Relaxed structures: P63mc CdBr2(0001) [4H polytype] on F-43m AlP(110)

11 cells of CdBr2(0001) on 7 of AlP(110), with [1-100] along [1-1-2]; the film is strained by +1.9% and −4.4% in the plane and +1.8% along its normal. The learned potential PET-MAD placed the film on the substrate, for up to three pairs of terminations. DFT then relaxed up to 6 Å on each side of the interface, with the rest of the substrate held and the rest of the film rigid, and the same atoms of each slab alone.

The interface (70 Al, 88 Br, 44 Cd and 70 P atoms), relaxed in r2SCAN+rVV10:
272
Lattice="3.8633 5.4636 0 -19.3167 10.9272 0 0 0 57.6" pbc="T T F"
P -0.005 1.223 7.127
P -11.595 6.686 7.127
P -7.732 6.686 7.127
P -3.868 6.686 7.127
P -0.005 6.686 7.127
P -15.458 12.15 7.127
P -11.595 12.15 7.127
Al -1.936 2.326 7.734
Al -13.526 7.79 7.734
Al -9.663 7.79 7.734
Al -5.799 7.79 7.734
Al -1.936 7.79 7.734
Al -17.389 13.253 7.734
Al -13.526 13.253 7.734
Al -0.001 0.003 9.149
Al -7.728 5.466 9.149
Al -3.864 5.466 9.149
Al -0.001 5.467 9.149
Al -15.454 10.93 9.149
Al -11.591 10.93 9.149
Al -7.728 10.93 9.149
P -5.797 4.099 9.243
P -1.934 4.099 9.243
P 1.93 4.099 9.243
P -13.524 9.562 9.243
P -9.66 9.562 9.243
P -5.797 9.562 9.243
P -13.524 15.026 9.243
P 0 1.342 11.142
P -11.59 6.805 11.142
P -7.727 6.806 11.142
P -3.863 6.806 11.142
P 0 6.806 11.142
P -15.453 12.269 11.142
P -11.59 12.269 11.142
Al -1.93 2.717 11.181
Al -13.52 8.181 11.181
Al -9.657 8.181 11.181
Al -5.794 8.181 11.181
Al -1.93 8.181 11.181
Al -17.384 13.644 11.181
Al -13.52 13.644 11.181
Al 0 0 13.089
P -5.795 4.098 13.089
P -1.932 4.098 13.089
P 1.932 4.098 13.089
Al -7.727 5.464 13.089
Al -3.863 5.464 13.089
Al 0 5.464 13.089
P -13.522 9.561 13.089
P -9.658 9.561 13.089
P -5.795 9.561 13.089
Al -15.453 10.927 13.089
Al -11.59 10.927 13.089
Al -7.727 10.927 13.089
P -13.522 15.025 13.089
P 0 1.366 15.02
Al -1.932 2.732 15.02
Al 1.932 2.732 15.02
P -11.59 6.829 15.02
P -7.727 6.83 15.02
P -3.863 6.83 15.02
P 0 6.83 15.02
Al -13.522 8.195 15.02
Al -9.658 8.195 15.02
Al -5.795 8.195 15.02
Al -1.932 8.195 15.02
P -15.453 12.293 15.02
P -11.59 12.293 15.02
Al -13.522 13.659 15.02
Al 0 0 16.952
P -5.795 4.098 16.952
P -1.932 4.098 16.952
P 1.932 4.098 16.952
Al -7.727 5.464 16.952
Al -3.863 5.464 16.952
Al 0 5.464 16.952
P -13.522 9.561 16.952
P -9.658 9.561 16.952
P -5.795 9.561 16.952
Al -15.453 10.927 16.952
Al -11.59 10.927 16.952
Al -7.727 10.927 16.952
P -13.522 15.025 16.952
P 0 1.366 18.884
Al -1.932 2.732 18.884
Al 1.932 2.732 18.884
P -11.59 6.829 18.884
P -7.727 6.83 18.884
P -3.863 6.83 18.884
P 0 6.83 18.884
Al -13.522 8.195 18.884
Al -9.658 8.195 18.884
Al -5.795 8.195 18.884
Al -1.932 8.195 18.884
P -15.453 12.293 18.884
P -11.59 12.293 18.884
Al -13.522 13.659 18.884
P -5.795 4.074 20.835
P -1.935 4.074 20.835
P 1.928 4.073 20.834
Al -7.724 5.455 20.8
Al -3.865 5.455 20.803
Al -0.003 5.451 20.799
P -13.522 9.542 20.828
P -9.658 9.538 20.838
P -5.793 9.54 20.835
Al -15.455 10.918 20.801
Al -11.59 10.918 20.8
Al -7.725 10.916 20.8
P -13.522 15 20.84
Al -15.456 16.377 20.8
P -0.011 1.368 22.742
P -11.589 6.836 22.743
P -7.719 6.841 22.742
P -3.863 6.841 22.745
P -0.003 6.832 22.743
P -15.459 12.305 22.742
P -11.591 12.301 22.744
Al -1.94 2.744 22.829
Al 1.919 2.739 22.825
Al -13.522 8.206 22.813
Al -9.654 8.203 22.83
Al -5.79 8.215 22.831
Al -1.929 8.207 22.828
Al -13.525 13.672 22.839
Al -7.716 5.082 24.263
Al -3.868 5.089 24.278
Al -0.01 5.073 24.268
Al -15.461 10.546 24.264
Al -11.58 10.536 24.262
Al -7.724 10.543 24.27
Al -15.468 16.001 24.268
P -13.523 9.421 24.828
P 1.918 3.943 24.852
P -5.791 3.951 24.852
P -1.944 3.955 24.852
P -9.651 9.409 24.86
P -5.784 9.43 24.853
P -13.53 14.892 24.861
Br -3.765 5.867 28.004
Br -0.193 7.317 28.018
Br -0.485 3.357 28.141
Br -7.31 4.392 28.119
Br 3.02 4.885 28.187
Br -10.465 6.834 28.16
Br -6.958 8.324 28.156
Br -16.673 11.804 28.18
Br -13.552 9.337 28.34
Br -10.092 10.845 28.256
Br -13.163 13.27 28.264
Cd -2.782 3.723 29.587
Cd -2.444 7.689 29.595
Cd 0.74 5.233 29.712
Cd -5.979 6.203 29.696
Cd -5.641 10.167 29.737
Cd 0.4 1.255 29.785
Cd -9.146 8.659 29.758
Cd -15.417 13.652 29.774
Cd -12.638 7.178 29.856
Cd -15.79 9.682 29.851
Cd -12.279 11.174 29.921
Br -5.004 4.047 31.198
Br -1.543 5.575 31.216
Br -1.891 1.631 31.289
Br 1.66 3.111 31.344
Br -8.189 6.522 31.331
Br -4.644 8.007 31.261
Br -11.31 9.002 31.426
Br -7.827 10.487 31.37
Br -14.54 11.552 31.44
Br -14.166 15.514 31.386
Br -10.989 13.015 31.47
Br -0.598 3.507 34.514
Br -7.271 4.501 34.514
Br 2.914 4.998 34.514
Br -3.759 5.991 34.514
Br -10.432 6.984 34.514
Br -0.247 7.481 34.514
Br -6.92 8.474 34.514
Br -13.593 9.468 34.514
Br -10.081 10.958 34.514
Br -16.754 11.951 34.514
Br -13.242 13.441 34.514
Cd -1.885 1.674 36.11
Cd 1.627 3.164 36.11
Cd -5.046 4.158 36.11
Cd -1.534 5.648 36.11
Cd -8.207 6.641 36.11
Cd -4.695 8.131 36.11
Cd -11.368 9.124 36.11
Cd -7.856 10.615 36.11
Cd -14.529 11.608 36.11
Cd -11.016 13.098 36.11
Cd -14.177 15.582 36.11
Br 0.339 1.336 37.707
Br -2.822 3.82 37.707
Br 0.69 5.31 37.707
Br -5.982 6.303 37.707
Br -12.656 7.296 37.707
Br -2.47 7.793 37.707
Br -9.143 8.787 37.707
Br -15.816 9.78 37.707
Br -5.631 10.277 37.707
Br -12.304 11.27 37.707
Br -15.465 13.753 37.707
Br -0.595 3.465 40.932
Br -7.268 4.459 40.932
Br 2.917 4.955 40.932
Br -3.756 5.949 40.932
Br -10.429 6.942 40.932
Br -0.244 7.439 40.932
Br -6.917 8.432 40.932
Br -13.59 9.426 40.932
Br -10.078 10.916 40.932
Br -16.751 11.909 40.932
Br -13.238 13.399 40.932
Cd 0.341 1.323 42.533
Cd -2.82 3.807 42.533
Cd 0.692 5.297 42.533
Cd -5.981 6.29 42.533
Cd -12.654 7.283 42.533
Cd -2.469 7.78 42.533
Cd -9.142 8.773 42.533
Cd -15.815 9.767 42.533
Cd -5.63 10.264 42.533
Cd -12.303 11.257 42.533
Cd -15.464 13.74 42.533
Br -1.885 1.663 44.132
Br 1.627 3.153 44.132
Br -5.046 4.146 44.132
Br -1.534 5.636 44.132
Br -8.207 6.63 44.132
Br -4.695 8.12 44.132
Br -11.368 9.113 44.132
Br -7.856 10.603 44.132
Br -14.529 11.597 44.132
Br -11.016 13.087 44.132
Br -14.177 15.57 44.132
Br -0.616 3.585 47.299
Br -7.289 4.578 47.299
Br 2.896 5.075 47.299
Br -3.777 6.068 47.299
Br -10.45 7.061 47.299
Br -0.265 7.558 47.299
Br -6.938 8.551 47.299
Br -13.611 9.545 47.299
Br -10.099 11.035 47.299
Br -16.772 12.028 47.299
Br -13.26 13.518 47.299
Cd -1.901 1.747 48.889
Cd 1.611 3.237 48.889
Cd -5.062 4.231 48.889
Cd -1.55 5.721 48.889
Cd -8.223 6.714 48.889
Cd -4.711 8.204 48.889
Cd -11.384 9.198 48.889
Cd -7.872 10.688 48.889
Cd -14.545 11.681 48.889
Cd -11.033 13.171 48.889
Cd -14.194 15.655 48.889
Br 0.323 1.403 50.484
Br -2.837 3.886 50.484
Br 0.675 5.376 50.484
Br -5.998 6.369 50.484
Br -12.671 7.363 50.484
Br -2.486 7.86 50.484
Br -9.159 8.853 50.484
Br -15.832 9.846 50.484
Br -5.647 10.343 50.484
Br -12.32 11.336 50.484
Br -15.481 13.82 50.484

The strained slab of P63mc CdBr2(0001) [4H polytype] alone (88 Br and 44 Cd atoms), relaxed in r2SCAN+rVV10:
132
Lattice="3.8633 5.4636 0 -19.3167 10.9272 0 0 0 35.84" pbc="T T F"
Br -0.575 3.391 6.761
Br -7.248 4.384 6.76
Br 2.936 4.881 6.761
Br -3.736 5.874 6.759
Br -10.408 6.867 6.759
Br -0.225 7.363 6.759
Br -6.896 8.358 6.759
Br -13.569 9.353 6.761
Br -10.057 10.839 6.761
Br -16.732 11.835 6.761
Br -13.219 13.325 6.761
Cd -2.801 3.735 8.349
Cd -12.633 7.213 8.35
Cd 0.36 1.252 8.353
Cd 0.712 5.226 8.351
Cd -5.961 6.219 8.353
Cd -2.449 7.709 8.351
Cd -9.12 8.701 8.35
Cd -15.795 9.697 8.35
Cd -5.609 10.192 8.351
Cd -12.282 11.187 8.353
Cd -15.444 13.67 8.352
Br -1.866 1.597 9.939
Br 1.646 3.088 9.938
Br -5.026 4.081 9.938
Br -1.514 5.569 9.935
Br -8.187 6.562 9.937
Br -4.675 8.054 9.937
Br -11.345 9.048 9.937
Br -7.835 10.538 9.936
Br -14.509 11.531 9.937
Br -10.995 13.023 9.935
Br -14.156 15.505 9.936
Br -0.603 3.516 13.112
Br -7.276 4.51 13.112
Br 2.909 5.006 13.112
Br -3.764 6 13.112
Br -10.437 6.993 13.112
Br -0.252 7.49 13.112
Br -6.925 8.483 13.112
Br -13.598 9.477 13.112
Br -10.085 10.967 13.112
Br -16.758 11.96 13.112
Br -13.246 13.45 13.112
Cd -1.89 1.683 14.708
Cd 1.622 3.173 14.708
Cd -5.051 4.167 14.708
Cd -1.539 5.657 14.708
Cd -8.212 6.65 14.708
Cd -4.7 8.14 14.708
Cd -11.373 9.133 14.708
Cd -7.861 10.624 14.708
Cd -14.534 11.617 14.708
Cd -11.021 13.107 14.708
Cd -14.182 15.59 14.708
Br 0.334 1.345 16.304
Br -2.826 3.829 16.304
Br 0.686 5.319 16.304
Br -5.987 6.312 16.304
Br -12.661 7.305 16.304
Br -2.475 7.802 16.304
Br -9.148 8.795 16.304
Br -15.821 9.789 16.304
Br -5.636 10.285 16.304
Br -12.309 11.279 16.304
Br -15.47 13.762 16.304
Br -0.6 3.474 19.53
Br -7.273 4.468 19.53
Br 2.912 4.964 19.53
Br -3.761 5.958 19.53
Br -10.434 6.951 19.53
Br -0.248 7.448 19.53
Br -6.922 8.441 19.53
Br -13.595 9.434 19.53
Br -10.082 10.925 19.53
Br -16.755 11.918 19.53
Br -13.243 13.408 19.53
Cd 0.336 1.332 21.13
Cd -2.825 3.815 21.13
Cd 0.687 5.306 21.13
Cd -5.986 6.299 21.13
Cd -12.659 7.292 21.13
Cd -2.474 7.789 21.13
Cd -9.147 8.782 21.13
Cd -15.82 9.776 21.13
Cd -5.635 10.272 21.13
Cd -12.308 11.266 21.13
Cd -15.469 13.749 21.13
Br -1.89 1.672 22.729
Br 1.622 3.162 22.729
Br -5.051 4.155 22.729
Br -1.539 5.645 22.729
Br -8.212 6.638 22.729
Br -4.7 8.129 22.729
Br -11.373 9.122 22.729
Br -7.861 10.612 22.729
Br -14.534 11.605 22.729
Br -11.021 13.095 22.729
Br -14.182 15.579 22.729
Br -0.621 3.593 25.896
Br -7.294 4.587 25.896
Br 2.891 5.084 25.896
Br -3.782 6.077 25.896
Br -10.455 7.07 25.896
Br -0.27 7.567 25.896
Br -6.943 8.56 25.896
Br -13.616 9.554 25.896
Br -10.104 11.044 25.896
Br -16.777 12.037 25.896
Br -13.265 13.527 25.896
Cd -1.906 1.756 27.486
Cd 1.606 3.246 27.486
Cd -5.067 4.24 27.486
Cd -1.555 5.73 27.486
Cd -8.228 6.723 27.486
Cd -4.716 8.213 27.486
Cd -11.389 9.207 27.486
Cd -7.877 10.697 27.486
Cd -14.55 11.69 27.486
Cd -11.038 13.18 27.486
Cd -14.199 15.663 27.486
Br 0.318 1.411 29.081
Br -2.842 3.895 29.081
Br 0.67 5.385 29.081
Br -6.003 6.378 29.081
Br -12.676 7.372 29.081
Br -2.491 7.868 29.081
Br -9.164 8.862 29.081
Br -15.837 9.855 29.081
Br -5.652 10.352 29.081
Br -12.325 11.345 29.081
Br -15.486 13.829 29.081
